Relaxed structures from a DFT study of Ru at the coincidence interface of Cu(111) with Ta-terminated WC-type TaN(0001)

They can include metastable forms and reference structures, such as a clean host or a free molecule. Learned potentials proposed many of the starting structures, and made any amorphous part.

A periodic cell (Cu83N27RuTa36), relaxed in r2SCAN with the first 30 atoms held:
147
Lattice="7.5849 4.3791 0 -7.5849 4.3791 0 0 0 25.7241" pbc="T T T"
N 2.486 1.462 21.23
N -0.05 2.927 21.23
N 5.007 2.927 21.23
N -2.579 4.377 21.23
N 2.478 4.377 21.23
N 7.535 4.377 21.23
N -0.042 5.841 21.23
N 5.015 5.841 21.23
N 2.478 7.306 21.23
Ta -0.865 1.463 22.699
Ta -3.431 2.9 22.699
Ta 1.626 2.899 22.699
Ta -5.96 4.403 22.699
Ta -0.904 4.404 22.699
Ta 4.153 4.404 22.699
Ta -3.393 5.842 22.699
Ta 1.664 5.842 22.699
Ta -0.902 7.279 22.699
Cu -1.906 1.466 25.014
Cu 0.795 1.462 24.975
Cu -5.442 3.501 25.014
Cu -0.385 3.5 25.014
Cu 4.672 3.501 25.014
Cu -2.908 3.8 25.014
Cu 2.149 3.8 25.014
Cu -4.434 5.844 25.014
Cu -1.733 5.841 24.975
Cu 0.622 5.845 25.014
Cu 3.324 5.841 24.975
Cu -0.38 8.179 25.014
Cu -0.485 0.789 1.362
Cu -4.223 2.935 1.365
Cu -1.735 2.94 1.357
Cu 0.833 2.936 1.365
Cu 3.321 2.941 1.357
Cu -5.553 5.098 1.367
Cu -0.496 5.1 1.366
Cu 4.56 5.099 1.366
Cu -3.014 5.168 1.364
Cu 2.043 5.168 1.363
Cu -1.695 7.313 1.365
Cu 0.793 7.32 1.358
Cu -2.998 2.219 3.43
Cu -0.469 2.234 3.426
Cu 2.061 2.221 3.426
Cu -6.803 4.416 3.429
Cu -4.265 4.417 3.426
Cu -1.745 4.414 3.426
Cu 0.791 4.418 3.424
Cu 3.311 4.415 3.428
Cu 5.848 4.417 3.421
Cu -2.997 6.613 3.427
Cu -0.467 6.599 3.43
Cu 2.059 6.613 3.426
Cu -1.732 1.513 5.487
Cu 0.794 1.516 5.488
Cu -5.533 3.706 5.49
Cu -3.002 3.701 5.49
Cu -0.472 3.706 5.488
Cu 2.055 3.702 5.49
Cu 4.583 3.707 5.487
Cu -4.263 5.895 5.488
Cu -1.736 5.891 5.485
Cu 0.798 5.893 5.494
Cu 3.319 5.891 5.49
Cu -0.474 8.079 5.489
Cu -0.46 0.791 7.543
Cu -4.272 2.989 7.546
Cu -2.999 5.174 7.546
Cu -1.746 7.367 7.547
Cu -1.731 2.992 7.551
Cu 0.788 2.996 7.555
Cu 3.321 2.993 7.556
Cu -5.524 5.188 7.553
Cu -0.467 5.187 7.554
Cu 2.063 5.168 7.564
Cu 4.592 5.187 7.55
Cu 0.791 7.369 7.56
Cu -0.475 2.235 9.6
Cu -3.015 2.308 9.603
Cu 2.04 2.318 9.623
Cu -6.748 4.471 9.623
Cu -4.26 4.457 9.607
Cu -1.714 4.471 9.608
Cu 0.788 4.466 9.633
Cu 3.373 4.468 9.63
Cu 5.873 4.47 9.599
Cu -3.017 6.613 9.611
Cu 2.045 6.611 9.61
Cu -0.504 6.693 9.616
Cu -0.432 3.606 11.646
Cu -1.863 1.555 11.671
Cu 0.803 1.569 11.735
Cu -5.45 3.615 11.66
Cu 4.719 3.615 11.653
Cu -2.927 3.876 11.719
Cu -4.405 5.899 11.683
Cu -1.739 5.921 11.74
Cu 0.621 5.975 11.684
Cu 3.383 6.018 11.742
Cu -0.38 8.277 11.73
Ru 2.153 3.933 11.896
Ta -0.88 1.434 14.016
Ta -3.427 2.905 14.03
Ta 1.619 2.874 14.025
Ta -5.975 4.381 14.016
Ta -0.902 4.399 14.005
Ta 4.145 4.387 14.005
Ta -3.396 5.833 14.012
Ta 1.654 5.822 14.005
Ta -0.902 7.281 14.027
N 2.489 1.445 15.497
N -0.063 2.919 15.493
N 5.004 2.922 15.488
N -2.578 4.376 15.482
N 2.474 4.367 15.479
N 7.53 4.369 15.489
N -0.043 5.836 15.487
N 5.008 5.834 15.486
N 2.478 7.296 15.486
Ta -0.895 1.457 16.911
Ta -3.421 2.916 16.911
Ta 1.635 2.914 16.916
Ta -5.947 4.374 16.911
Ta -0.892 4.375 16.908
Ta 4.164 4.375 16.91
Ta -3.42 5.835 16.91
Ta 1.636 5.835 16.909
Ta -0.893 7.294 16.913
N 2.481 1.456 18.36
N -0.051 2.918 18.359
N 5.007 2.918 18.36
N -2.577 4.378 18.359
N 2.48 4.378 18.358
N 7.536 4.377 18.36
N -0.048 5.836 18.359
N 5.008 5.837 18.359
N 2.479 7.297 18.359
Ta -0.891 1.46 19.806
Ta -3.419 2.92 19.806
Ta 1.638 2.92 19.806
Ta -5.947 4.378 19.806
Ta -0.891 4.379 19.806
Ta 4.166 4.379 19.805
Ta -3.42 5.839 19.806
Ta 1.637 5.839 19.805
Ta -0.891 7.299 19.806

A periodic cell (Cu83N27RuTa36), relaxed in r2SCAN with the first 30 atoms held:
147
Lattice="7.5849 4.3791 0 -7.5849 4.3791 0 0 0 25.7241" pbc="T T T"
N 2.486 1.462 21.23
N -0.05 2.927 21.23
N 5.007 2.927 21.23
N -2.579 4.377 21.23
N 2.478 4.377 21.23
N 7.535 4.377 21.23
N -0.042 5.841 21.23
N 5.015 5.841 21.23
N 2.478 7.306 21.23
Ta -0.865 1.463 22.699
Ta -3.431 2.9 22.699
Ta 1.626 2.899 22.699
Ta -5.96 4.403 22.699
Ta -0.904 4.404 22.699
Ta 4.153 4.404 22.699
Ta -3.393 5.842 22.699
Ta 1.664 5.842 22.699
Ta -0.902 7.279 22.699
Cu -1.906 1.466 25.014
Cu 0.795 1.462 24.975
Cu -5.442 3.501 25.014
Cu -0.385 3.5 25.014
Cu 4.672 3.501 25.014
Cu -2.908 3.8 25.014
Cu 2.149 3.8 25.014
Cu -4.434 5.844 25.014
Cu -1.733 5.841 24.975
Cu 0.622 5.845 25.014
Cu 3.324 5.841 24.975
Cu -0.38 8.179 25.014
Cu -0.417 0.769 1.364
Cu -4.157 2.912 1.355
Cu -1.671 2.92 1.356
Cu 0.898 2.912 1.357
Cu 3.387 2.918 1.355
Cu -5.484 5.076 1.366
Cu -2.946 5.147 1.364
Cu -0.428 5.075 1.366
Cu 2.11 5.148 1.364
Cu 4.628 5.075 1.367
Cu -1.628 7.292 1.356
Cu 0.858 7.298 1.357
Cu -2.874 2.179 3.42
Cu -0.347 2.196 3.424
Cu 2.183 2.18 3.422
Cu -6.678 4.376 3.422
Cu -4.14 4.375 3.418
Cu -1.62 4.375 3.426
Cu 0.915 4.376 3.42
Cu 3.433 4.374 3.425
Cu 5.973 4.377 3.418
Cu -2.873 6.573 3.422
Cu -0.345 6.559 3.423
Cu 2.184 6.575 3.424
Cu -1.555 1.455 5.487
Cu 0.971 1.456 5.481
Cu -5.35 3.65 5.482
Cu -2.821 3.641 5.481
Cu -0.293 3.647 5.488
Cu 2.232 3.644 5.486
Cu 4.763 3.649 5.476
Cu -4.084 5.835 5.48
Cu -1.556 5.833 5.482
Cu 0.976 5.834 5.485
Cu 3.501 5.831 5.479
Cu -0.289 8.026 5.478
Cu -4.039 2.907 7.527
Cu 1.02 2.913 7.543
Cu 3.558 2.92 7.541
Cu -5.294 5.109 7.547
Cu -2.765 5.096 7.539
Cu -0.235 5.104 7.549
Cu -1.498 7.3 7.515
Cu 1.029 7.296 7.547
Cu -0.23 0.723 7.55
Cu -1.503 2.916 7.556
Cu 2.298 5.098 7.553
Cu 4.823 5.104 7.551
Cu -2.753 2.209 9.592
Cu -0.18 2.165 9.618
Cu 2.328 2.208 9.593
Cu -3.977 4.34 9.58
Cu 1.084 4.348 9.603
Cu -6.477 4.378 9.636
Cu -1.426 4.375 9.633
Cu 3.641 4.372 9.637
Cu 6.147 4.357 9.6
Cu 2.335 6.543 9.607
Cu -2.679 6.56 9.554
Cu -0.207 6.59 9.581
Cu -3.916 5.826 11.482
Cu -1.52 1.446 11.559
Cu 0.999 5.819 11.563
Cu -5.099 3.527 11.745
Cu 5.003 3.544 11.741
Cu -0.084 3.575 11.739
Cu -2.591 3.731 11.747
Cu 2.481 3.745 11.746
Cu -1.384 5.831 11.745
Cu -0.078 8.071 11.731
Cu 3.664 5.83 11.751
Ru 1.22 1.451 11.932
Ta -0.898 1.461 13.997
Ta -3.461 2.905 14.039
Ta 1.573 2.917 14.025
Ta -6.005 4.382 14.024
Ta -0.95 4.4 14.036
Ta 4.125 4.394 14.038
Ta -3.44 5.841 13.977
Ta 1.632 5.839 14.001
Ta -0.951 7.279 14.034
N 2.448 1.461 15.478
N -0.082 2.928 15.496
N 4.975 2.919 15.488
N -2.61 4.382 15.488
N 2.459 4.385 15.495
N 7.503 4.374 15.494
N -0.075 5.84 15.488
N 4.988 5.84 15.486
N 2.459 7.295 15.496
Ta -0.914 1.461 16.911
Ta -3.44 2.921 16.917
Ta 1.616 2.922 16.916
Ta -5.969 4.378 16.916
Ta -0.914 4.382 16.917
Ta 4.145 4.38 16.917
Ta -3.444 5.84 16.906
Ta 1.616 5.84 16.91
Ta -0.913 7.299 16.916
N 2.467 1.462 18.358
N -0.064 2.921 18.36
N 4.992 2.92 18.36
N -2.593 4.383 18.36
N 2.465 4.382 18.36
N 7.521 4.381 18.36
N -0.061 5.841 18.362
N 4.995 5.84 18.36
N 2.465 7.299 18.36
Ta -0.898 1.462 19.807
Ta -3.426 2.922 19.808
Ta 1.63 2.922 19.807
Ta -5.954 4.381 19.807
Ta -0.898 4.381 19.808
Ta 4.159 4.38 19.808
Ta -3.427 5.841 19.806
Ta 1.63 5.841 19.807
Ta -0.898 7.301 19.807

A periodic cell (Cu83N27RuTa36), relaxed in r2SCAN with the first 30 atoms held:
147
Lattice="7.5849 4.3791 0 -7.5849 4.3791 0 0 0 25.7241" pbc="T T T"
N 2.486 1.462 21.23
N -0.05 2.927 21.23
N 5.007 2.927 21.23
N -2.579 4.377 21.23
N 2.478 4.377 21.23
N 7.535 4.377 21.23
N -0.042 5.841 21.23
N 5.015 5.841 21.23
N 2.478 7.306 21.23
Ta -0.865 1.463 22.699
Ta -3.431 2.9 22.699
Ta 1.626 2.899 22.699
Ta -5.96 4.403 22.699
Ta -0.904 4.404 22.699
Ta 4.153 4.404 22.699
Ta -3.393 5.842 22.699
Ta 1.664 5.842 22.699
Ta -0.902 7.279 22.699
Cu -1.906 1.466 25.014
Cu 0.795 1.462 24.975
Cu -5.442 3.501 25.014
Cu -0.385 3.5 25.014
Cu 4.672 3.501 25.014
Cu -2.908 3.8 25.014
Cu 2.149 3.8 25.014
Cu -4.434 5.844 25.014
Cu -1.733 5.841 24.975
Cu 0.622 5.845 25.014
Cu 3.324 5.841 24.975
Cu -0.38 8.179 25.014
Cu -0.482 0.77 1.366
Cu -4.22 2.916 1.363
Cu -1.733 2.923 1.357
Cu 0.838 2.919 1.364
Cu 3.326 2.921 1.357
Cu -5.551 5.082 1.364
Cu -0.492 5.08 1.366
Cu 4.565 5.081 1.366
Cu -3.009 5.151 1.363
Cu 2.045 5.151 1.364
Cu -1.692 7.297 1.366
Cu 0.798 7.304 1.358
Cu -2.991 2.186 3.427
Cu -0.465 2.204 3.424
Cu 2.065 2.188 3.428
Cu -6.797 4.383 3.429
Cu -4.26 4.384 3.417
Cu -1.739 4.383 3.429
Cu 0.797 4.384 3.429
Cu 3.316 4.379 3.425
Cu 5.853 4.385 3.43
Cu -2.991 6.581 3.427
Cu -0.459 6.568 3.425
Cu 2.066 6.58 3.428
Cu -1.727 1.469 5.491
Cu 0.796 1.471 5.485
Cu -5.521 3.658 5.484
Cu -2.992 3.654 5.483
Cu -0.467 3.661 5.494
Cu 2.063 3.651 5.494
Cu 4.592 3.654 5.492
Cu -4.252 5.846 5.482
Cu -1.721 5.849 5.485
Cu 0.808 5.848 5.493
Cu 3.33 5.838 5.485
Cu -0.46 8.035 5.492
Cu -4.262 2.913 7.534
Cu -5.528 5.131 7.534
Cu -2.974 5.117 7.534
Cu -0.465 0.735 7.551
Cu -1.729 2.929 7.56
Cu 0.789 2.931 7.557
Cu 3.329 2.923 7.559
Cu -0.453 5.126 7.557
Cu 2.07 5.103 7.557
Cu 4.598 5.115 7.551
Cu -1.727 7.311 7.551
Cu 0.806 7.307 7.561
Cu -2.998 2.193 9.615
Cu -0.476 2.165 9.624
Cu 2.033 2.237 9.628
Cu -6.785 4.391 9.616
Ru -4.258 4.385 9.626
Cu -1.678 4.391 9.628
Cu 0.799 4.385 9.63
Cu 3.361 4.39 9.624
Cu 5.856 4.385 9.621
Cu 2.044 6.527 9.629
Cu -2.988 6.571 9.616
Cu -0.486 6.6 9.624
Cu -1.888 1.457 11.693
Cu 0.791 1.452 11.739
Cu -5.439 3.489 11.725
Cu -0.363 3.506 11.708
Cu 4.679 3.521 11.694
Cu -2.888 3.808 11.726
Cu 2.143 3.816 11.708
Cu 0.62 5.831 11.706
Cu 3.342 5.843 11.739
Cu -4.442 5.859 11.725
Cu -1.735 5.857 11.739
Cu -0.391 8.174 11.695
Ta -0.861 1.466 14.008
Ta -3.433 2.898 14.021
Ta 1.627 2.9 14.022
Ta -5.96 4.408 14.022
Ta -0.904 4.403 14.022
Ta 4.148 4.404 14.008
Ta -3.39 5.84 14.022
Ta 1.664 5.842 14.022
Ta -0.9 7.275 14.008
N 2.488 1.464 15.489
N -0.051 2.928 15.486
N 5.007 2.924 15.482
N -2.578 4.375 15.489
N 2.478 4.376 15.487
N 7.537 4.379 15.482
N -0.041 5.842 15.486
N 5.012 5.842 15.482
N 2.476 7.306 15.488
Ta -0.891 1.462 16.908
Ta -3.418 2.922 16.912
Ta 1.639 2.923 16.912
Ta -5.946 4.381 16.912
Ta -0.889 4.381 16.912
Ta 4.168 4.381 16.908
Ta -3.419 5.841 16.912
Ta 1.637 5.841 16.912
Ta -0.89 7.302 16.908
N 2.482 1.462 18.359
N -0.048 2.922 18.358
N 5.009 2.923 18.357
N -2.576 4.381 18.359
N 2.481 4.381 18.358
N 7.537 4.381 18.357
N -0.047 5.842 18.358
N 5.01 5.841 18.357
N 2.481 7.301 18.359
Ta -0.891 1.462 19.805
Ta -3.418 2.922 19.806
Ta 1.639 2.922 19.806
Ta -5.946 4.381 19.806
Ta -0.89 4.381 19.806
Ta 4.167 4.381 19.805
Ta -3.419 5.841 19.806
Ta 1.638 5.841 19.806
Ta -0.89 7.302 19.805

A periodic cell (Cu83N27RuTa36), relaxed in r2SCAN with the first 30 atoms held:
147
Lattice="7.5849 4.3791 0 -7.5849 4.3791 0 0 0 25.7241" pbc="T T T"
N 2.486 1.462 21.23
N -0.05 2.927 21.23
N 5.007 2.927 21.23
N -2.579 4.377 21.23
N 2.478 4.377 21.23
N 7.535 4.377 21.23
N -0.042 5.841 21.23
N 5.015 5.841 21.23
N 2.478 7.306 21.23
Ta -0.865 1.463 22.699
Ta -3.431 2.9 22.699
Ta 1.626 2.899 22.699
Ta -5.96 4.403 22.699
Ta -0.904 4.404 22.699
Ta 4.153 4.404 22.699
Ta -3.393 5.842 22.699
Ta 1.664 5.842 22.699
Ta -0.902 7.279 22.699
Cu -1.906 1.466 25.014
Cu 0.795 1.462 24.975
Cu -5.442 3.501 25.014
Cu -0.385 3.5 25.014
Cu 4.672 3.501 25.014
Cu -2.908 3.8 25.014
Cu 2.149 3.8 25.014
Cu -4.434 5.844 25.014
Cu -1.733 5.841 24.975
Cu 0.622 5.845 25.014
Cu 3.324 5.841 24.975
Cu -0.38 8.179 25.014
Cu -0.491 0.757 1.364
Cu -4.227 2.902 1.363
Cu -1.741 2.907 1.358
Cu 0.827 2.902 1.363
Cu 3.317 2.91 1.356
Cu -5.559 5.064 1.362
Cu -3.021 5.137 1.364
Cu -0.502 5.067 1.363
Cu 2.036 5.134 1.363
Cu 4.554 5.068 1.364
Cu -1.701 7.279 1.365
Cu 0.786 7.287 1.359
Cu -3.008 2.16 3.432
Cu -0.481 2.174 3.427
Cu 2.049 2.159 3.42
Cu -6.813 4.353 3.427
Cu -4.277 4.355 3.422
Cu -1.76 4.356 3.425
Cu 0.779 4.357 3.421
Cu 3.301 4.356 3.426
Cu 5.839 4.358 3.419
Cu -0.48 6.538 3.432
Cu 2.049 6.55 3.423
Cu -3.009 6.553 3.426
Cu -1.745 1.428 5.489
Cu 0.776 1.426 5.483
Cu -5.545 3.611 5.483
Cu -3.021 3.615 5.493
Cu -0.495 3.623 5.482
Cu 2.039 3.614 5.481
Cu 4.574 3.623 5.484
Cu -4.277 5.805 5.48
Cu -1.757 5.808 5.492
Cu 0.781 5.802 5.488
Cu 3.305 5.802 5.491
Cu -0.486 7.994 5.492
Cu 0.745 2.884 7.529
Cu 3.312 2.88 7.531
Cu -5.545 5.055 7.528
Cu -0.496 5.075 7.546
Cu -0.49 0.677 7.555
Cu -4.296 2.868 7.556
Cu -1.765 2.877 7.555
Cu -3.022 5.057 7.556
Cu 2.038 5.052 7.554
Cu 4.571 5.076 7.551
Cu 0.771 7.243 7.554
Cu -1.761 7.257 7.555
Cu -0.538 2.1 9.623
Cu -3.051 2.158 9.623
Ru 2.008 2.156 9.614
Cu -6.797 4.304 9.61
Cu -4.291 4.304 9.63
Cu -1.73 4.331 9.613
Cu 3.338 4.342 9.616
Cu 5.81 4.324 9.626
Cu 0.739 4.351 9.619
Cu -3.024 6.475 9.627
Cu -0.527 6.539 9.621
Cu 2.013 6.475 9.625
Cu -1.946 1.39 11.72
Cu -5.499 3.441 11.709
Cu 4.605 3.444 11.706
Cu -0.43 3.455 11.703
Cu -2.947 3.739 11.674
Cu 2.094 3.752 11.683
Cu -1.777 5.791 11.748
Cu 0.575 5.779 11.716
Cu 3.286 5.791 11.742
Cu -0.441 8.121 11.669
Cu 0.741 1.405 11.752
Cu -4.489 5.747 11.763
Ta -0.867 1.473 14.027
Ta -3.431 2.905 14.013
Ta 1.63 2.897 14.006
Ta -5.947 4.415 14.023
Ta -0.896 4.411 14.015
Ta 4.164 4.414 14.02
Ta -3.387 5.848 14.041
Ta 1.663 5.849 14.016
Ta -0.901 7.281 14.009
N 2.492 1.467 15.491
N -0.045 2.932 15.484
N 5.012 2.934 15.49
N -2.575 4.381 15.491
N 2.481 4.382 15.482
N 7.538 4.383 15.486
N -0.039 5.847 15.485
N 5.016 5.848 15.489
N 2.481 7.313 15.487
Ta -0.888 1.466 16.913
Ta -3.416 2.926 16.912
Ta 1.642 2.927 16.909
Ta -5.944 4.385 16.913
Ta -0.887 4.385 16.911
Ta 4.169 4.386 16.912
Ta -3.415 5.846 16.917
Ta 1.641 5.846 16.91
Ta -0.886 7.306 16.91
N 2.483 1.466 18.36
N -0.045 2.925 18.358
N 5.012 2.926 18.36
N -2.574 4.383 18.36
N 2.482 4.384 18.358
N 7.539 4.384 18.359
N -0.045 5.845 18.358
N 5.011 5.845 18.359
N 2.483 7.304 18.358
Ta -0.889 1.464 19.806
Ta -3.417 2.923 19.806
Ta 1.639 2.924 19.806
Ta -5.945 4.382 19.806
Ta -0.889 4.383 19.806
Ta 4.168 4.383 19.806
Ta -3.418 5.843 19.807
Ta 1.639 5.842 19.806
Ta -0.889 7.303 19.806

A periodic cell (Cu84N27RuTa36), relaxed in r2SCAN with the first 30 atoms held:
148
Lattice="7.5849 4.3791 0 -7.5849 4.3791 0 0 0 25.7241" pbc="T T T"
N 2.486 1.462 21.23
N -0.05 2.927 21.23
N 5.007 2.927 21.23
N -2.579 4.377 21.23
N 2.478 4.377 21.23
N 7.535 4.377 21.23
N -0.042 5.841 21.23
N 5.015 5.841 21.23
N 2.478 7.306 21.23
Ta -0.865 1.463 22.699
Ta -3.431 2.9 22.699
Ta 1.626 2.899 22.699
Ta -5.96 4.403 22.699
Ta -0.904 4.404 22.699
Ta 4.153 4.404 22.699
Ta -3.393 5.842 22.699
Ta 1.664 5.842 22.699
Ta -0.902 7.279 22.699
Cu -1.906 1.466 25.014
Cu 0.795 1.462 24.975
Cu -5.442 3.501 25.014
Cu -0.385 3.5 25.014
Cu 4.672 3.501 25.014
Cu -2.908 3.8 25.014
Cu 2.149 3.8 25.014
Cu -4.434 5.844 25.014
Cu -1.733 5.841 24.975
Cu 0.622 5.845 25.014
Cu 3.324 5.841 24.975
Cu -0.38 8.179 25.014
Cu -0.455 0.778 1.347
Cu -4.192 2.921 1.347
Cu -1.706 2.926 1.343
Cu 0.865 2.924 1.346
Cu 3.351 2.929 1.338
Cu -1.663 7.298 1.348
Cu 0.822 7.307 1.345
Cu -5.524 5.083 1.354
Cu -0.467 5.084 1.352
Cu 4.591 5.084 1.351
Cu -2.986 5.156 1.35
Cu 2.074 5.159 1.351
Cu -2.943 2.194 3.399
Cu -0.411 2.211 3.394
Cu 2.119 2.199 3.394
Cu -6.749 4.39 3.404
Cu -4.214 4.391 3.399
Cu -1.692 4.388 3.397
Cu 0.85 4.398 3.396
Cu 3.371 4.392 3.398
Cu 5.907 4.389 3.39
Cu -2.944 6.587 3.396
Cu -0.41 6.571 3.405
Cu 2.115 6.592 3.405
Cu -1.652 1.474 5.434
Cu 0.877 1.484 5.438
Cu -2.93 3.667 5.443
Cu -0.387 3.676 5.436
Cu 2.146 3.678 5.442
Cu 4.67 3.663 5.442
Cu -4.19 5.859 5.449
Cu -1.661 5.852 5.441
Cu -5.46 3.673 5.464
Cu 0.88 5.863 5.467
Cu 3.399 5.857 5.451
Cu -0.394 8.038 5.455
Cu -0.344 0.748 7.472
Cu -4.177 2.939 7.496
Cu -1.631 2.947 7.455
Cu 3.436 2.947 7.502
Cu 0.925 2.967 7.468
Cu -5.427 5.139 7.519
Cu -2.911 5.137 7.487
Cu -0.37 5.146 7.496
Cu 2.17 5.134 7.531
Cu 4.689 5.113 7.478
Cu -1.629 7.304 7.503
Cu 0.896 7.326 7.552
Cu -0.286 2.251 9.43
Cu -2.869 2.177 9.462
Cu -4.126 4.37 9.546
Cu -1.65 4.423 9.489
Cu 6.01 4.419 9.484
Cu 2.218 2.234 9.562
Cu -6.603 4.434 9.622
Cu 0.867 4.442 9.556
Cu 3.438 4.376 9.607
Cu 2.174 6.543 9.614
Cu -2.881 6.605 9.577
Cu -0.382 6.647 9.619
Cu -1.313 1.519 11.425
Cu -2.867 3.398 11.539
Cu -0.507 3.753 11.517
Cu 1.033 1.995 11.66
Cu 3.485 2.79 11.728
Cu 5.632 3.564 11.743
Cu 4.06 5.475 11.681
Cu -2.208 5.579 11.73
Cu -4.701 4.957 11.82
Cu 0.048 6.143 11.907
Cu 2.313 7.105 11.926
Cu 0.299 8.517 11.898
Ru 1.853 4.487 11.957
Ta -0.905 1.431 13.979
Ta -3.447 2.91 14.011
Ta 1.623 2.912 14.013
Ta -0.912 4.401 13.996
Ta 4.132 4.369 14.025
Ta -5.96 4.369 14.075
Ta -3.425 5.839 14.053
Ta 1.601 5.847 14.077
Ta -0.916 7.307 14.069
N 2.476 1.456 15.511
N -0.063 2.917 15.477
N 4.989 2.921 15.512
N -2.588 4.376 15.487
N 2.461 4.374 15.5
N 7.519 4.38 15.504
N -0.072 5.839 15.517
N 4.992 5.832 15.481
N 2.475 7.304 15.521
Ta -0.903 1.461 16.907
Ta -3.426 2.917 16.915
Ta 1.624 2.917 16.919
Ta -5.957 4.381 16.932
Ta -0.903 4.374 16.911
Ta 4.155 4.379 16.921
Ta -3.429 5.837 16.926
Ta 1.626 5.839 16.936
Ta -0.904 7.299 16.933
N 2.473 1.461 18.37
N -0.058 2.919 18.361
N 4.999 2.921 18.371
N -2.582 4.377 18.365
N 2.473 4.377 18.367
N 7.527 4.383 18.369
N -0.058 5.837 18.37
N 5.003 5.84 18.362
N 2.476 7.3 18.371
Ta -0.895 1.461 19.808
Ta -3.421 2.921 19.809
Ta 1.634 2.921 19.809
Ta -5.951 4.38 19.813
Ta -0.894 4.379 19.809
Ta 4.163 4.38 19.81
Ta -3.423 5.84 19.811
Ta 1.634 5.84 19.813
Ta -0.894 7.3 19.813

A periodic cell (Cu84N27RuTa36), relaxed in r2SCAN with the first 30 atoms held:
148
Lattice="7.5849 4.3791 0 -7.5849 4.3791 0 0 0 25.7241" pbc="T T T"
N 2.486 1.462 21.23
N -0.05 2.927 21.23
N 5.007 2.927 21.23
N -2.579 4.377 21.23
N 2.478 4.377 21.23
N 7.535 4.377 21.23
N -0.042 5.841 21.23
N 5.015 5.841 21.23
N 2.478 7.306 21.23
Ta -0.865 1.463 22.699
Ta -3.431 2.9 22.699
Ta 1.626 2.899 22.699
Ta -5.96 4.403 22.699
Ta -0.904 4.404 22.699
Ta 4.153 4.404 22.699
Ta -3.393 5.842 22.699
Ta 1.664 5.842 22.699
Ta -0.902 7.279 22.699
Cu -1.906 1.466 25.014
Cu 0.795 1.462 24.975
Cu -5.442 3.501 25.014
Cu -0.385 3.5 25.014
Cu 4.672 3.501 25.014
Cu -2.908 3.8 25.014
Cu 2.149 3.8 25.014
Cu -4.434 5.844 25.014
Cu -1.733 5.841 24.975
Cu 0.622 5.845 25.014
Cu 3.324 5.841 24.975
Cu -0.38 8.179 25.014
Cu -0.481 0.773 1.349
Cu -4.215 2.915 1.348
Cu -1.73 2.922 1.342
Cu 0.84 2.914 1.348
Cu 3.327 2.922 1.338
Cu -5.546 5.077 1.349
Cu -0.492 5.078 1.349
Cu 4.565 5.079 1.349
Cu -3.008 5.151 1.348
Cu 2.046 5.15 1.347
Cu -1.688 7.297 1.347
Cu 0.799 7.302 1.338
Cu -2.984 2.184 3.401
Cu -0.46 2.202 3.401
Cu 2.071 2.184 3.392
Cu -6.79 4.379 3.394
Cu -4.253 4.378 3.393
Cu -1.738 4.378 3.402
Cu 0.796 4.381 3.393
Cu 3.319 4.379 3.393
Cu 5.859 4.386 3.394
Cu -2.988 6.58 3.392
Cu -0.458 6.567 3.393
Cu 2.067 6.577 3.393
Cu 0.808 1.461 5.435
Cu -5.515 3.644 5.443
Cu 2.061 3.652 5.436
Cu 4.6 3.658 5.436
Cu -4.248 5.837 5.434
Cu -1.724 5.845 5.434
Cu 0.797 5.845 5.443
Cu 3.33 5.839 5.436
Cu -0.454 8.037 5.444
Cu -1.716 1.469 5.456
Cu -2.988 3.643 5.456
Cu -0.468 3.656 5.457
Cu -0.443 0.74 7.506
Cu -4.249 2.908 7.506
Cu -1.72 2.924 7.547
Cu 0.794 2.912 7.479
Cu 3.337 2.924 7.458
Cu -5.515 5.092 7.471
Cu -2.966 5.107 7.477
Cu -0.467 5.121 7.507
Cu 2.057 5.125 7.473
Cu 4.598 5.131 7.48
Cu -1.701 7.311 7.473
Cu 0.809 7.302 7.513
Cu 2.071 2.143 9.461
Cu 0.822 4.337 9.49
Cu -4.21 4.415 9.485
Cu 3.298 4.408 9.466
Cu 5.82 4.398 9.491
Cu -2.939 6.596 9.462
Cu -0.467 2.132 9.612
Cu -3.027 2.238 9.615
Cu -6.784 4.346 9.597
Cu -1.656 4.402 9.612
Cu -0.419 6.582 9.6
Cu 2.05 6.597 9.598
Cu 2.041 3.411 11.502
Cu 4.414 3.791 11.507
Cu -4.029 5.926 11.497
Cu 1.304 1.088 11.695
Cu -4.5 3.587 11.707
Cu 6.67 4.564 11.717
Cu 0.244 4.98 11.716
Cu 2.76 5.592 11.7
Cu -1.647 6.447 11.694
Cu -2.564 1.792 11.917
Cu -0.334 2.753 11.916
Cu -2.282 4.199 11.91
Ru 0.804 7.294 12.046
Ta 1.626 2.903 14.005
Ta -5.93 4.387 14.037
Ta 4.154 4.401 14.006
Ta -3.397 5.842 14.003
Ta 1.632 5.821 14.04
Ta -0.907 7.315 14.038
Ta -0.9 1.459 14.063
Ta -3.418 2.931 14.059
Ta -0.884 4.376 14.06
N 2.486 1.469 15.495
N -0.049 2.92 15.505
N 5 2.923 15.495
N -2.575 4.382 15.504
N 2.483 4.373 15.496
N 7.54 4.379 15.507
N -0.048 5.847 15.507
N 5.006 5.843 15.505
N 2.475 7.299 15.506
Ta -0.891 1.461 16.93
Ta -3.42 2.922 16.929
Ta 1.64 2.921 16.916
Ta -5.945 4.383 16.925
Ta -0.891 4.382 16.929
Ta 4.164 4.379 16.916
Ta -3.42 5.843 16.916
Ta 1.638 5.838 16.926
Ta -0.893 7.302 16.925
N 2.482 1.464 18.363
N -0.046 2.922 18.369
N 5.006 2.922 18.363
N -2.577 4.383 18.368
N 2.481 4.379 18.364
N 7.537 4.381 18.369
N -0.048 5.842 18.369
N 5.008 5.839 18.369
N 2.48 7.301 18.369
Ta -0.891 1.462 19.812
Ta -3.418 2.922 19.812
Ta 1.639 2.922 19.81
Ta -5.946 4.381 19.811
Ta -0.89 4.381 19.812
Ta 4.166 4.381 19.81
Ta -3.419 5.842 19.81
Ta 1.638 5.841 19.811
Ta -0.89 7.301 19.811
